Relaxed structures from a DFT study of the aqueous cleavage of the Si-O bond of Si(OH)3-OPO(OH)2 (a cluster model of phosphosilicate glass) by OH⁻; 3 further explicit waters

They can include metastable forms and fragments. Learned potentials proposed many of the starting structures.

The reactants' complex (12 H, 11 O, 1 P and 1 Si atoms, charge -1, singlet), relaxed in B3LYP-D4 in a continuum of water:
25
pbc="F F F"
O -1.526 -1.577 -0.61
P 0.052 -1.668 -0.869
O 0.396 -1.177 -2.248
O 0.472 -3.055 -0.484
O 0.683 -0.614 0.156
Si 0.503 0.168 1.598
O 1.591 1.378 1.638
O -1.035 0.706 1.72
O 0.841 -0.818 2.842
O -2.171 1.045 -0.75
O -0.027 1.481 -2.357
O 1.349 2.985 -0.505
O 0.654 -3.415 2.193
H -0.083 1.796 -3.272
H -1.899 -0.665 -0.741
H 1.529 2.03 0.887
H -1.507 0.947 0.887
H 0.777 -1.8 2.673
H -3.019 1.44 -1.001
H 0.188 0.508 -2.407
H 1.475 -3.894 2.383
H 0.771 3.744 -0.33
H 0.876 2.459 -1.196
H -1.499 1.353 -1.41
H 0.609 -3.357 1.201

The products' complex (12 H, 11 O, 1 P and 1 Si atoms, charge -1, singlet), relaxed in B3LYP-D4 in a continuum of water:
25
pbc="F F F"
O -2.2 0.601 0.565
P -2.149 0.732 -1.036
O -1.371 2.099 -1.333
O -3.552 0.896 -1.513
O -1.333 -0.425 -1.587
Si 1.062 -1.24 0.785
O 2.619 -1.303 1.276
O 0.178 -0.168 1.671
O 0.354 -2.697 0.931
O 1.3 2.022 -0.988
O -1.843 -2.893 -0.6
O 1.154 2.312 1.744
O 1.156 -0.735 -0.773
H -0.381 2.069 -1.224
H -1.351 0.306 0.987
H 2.816 -1.53 2.197
H 0.561 0.75 1.777
H -0.475 -2.858 0.401
H 1.874 2.434 -1.651
H -1.753 -3.549 -1.307
H -1.747 -2.011 -1.046
H 2.024 2.386 2.165
H 1.327 2.373 0.775
H 1.479 1.054 -1.02
H 0.251 -0.625 -1.195

An intermediate (12 H, 11 O, 1 P and 1 Si atoms, charge -1, singlet), relaxed in B3LYP-D4 in a continuum of water:
25
pbc="F F F"
O -0.906 -0.749 -1.935
P 0.613 -0.983 -1.511
O 1.486 0.063 -2.312
O 1.04 -2.367 -1.863
O 0.717 -0.624 -0.029
Si -0.213 0.031 1.421
O 1.029 1.171 1.513
O -1.016 0.722 2.796
O -0.167 -1.487 2.107
O 0.815 -3.675 0.602
O 1.538 2.298 -0.98
O -1.175 2.778 -1.21
O -1.482 0.41 0.336
H 1.536 0.97 -1.845
H -1.383 -0.282 -1.193
H 0.914 1.778 2.259
H -1.562 0.094 3.286
H 0.193 -2.21 1.548
H 0.899 -3.32 -0.314
H 0.621 2.621 -1.147
H 1.478 1.941 -0.061
H -1.499 2.571 -2.1
H -1.33 1.959 -0.692
H 0.151 -4.379 0.536
H -2.3 0.668 0.786
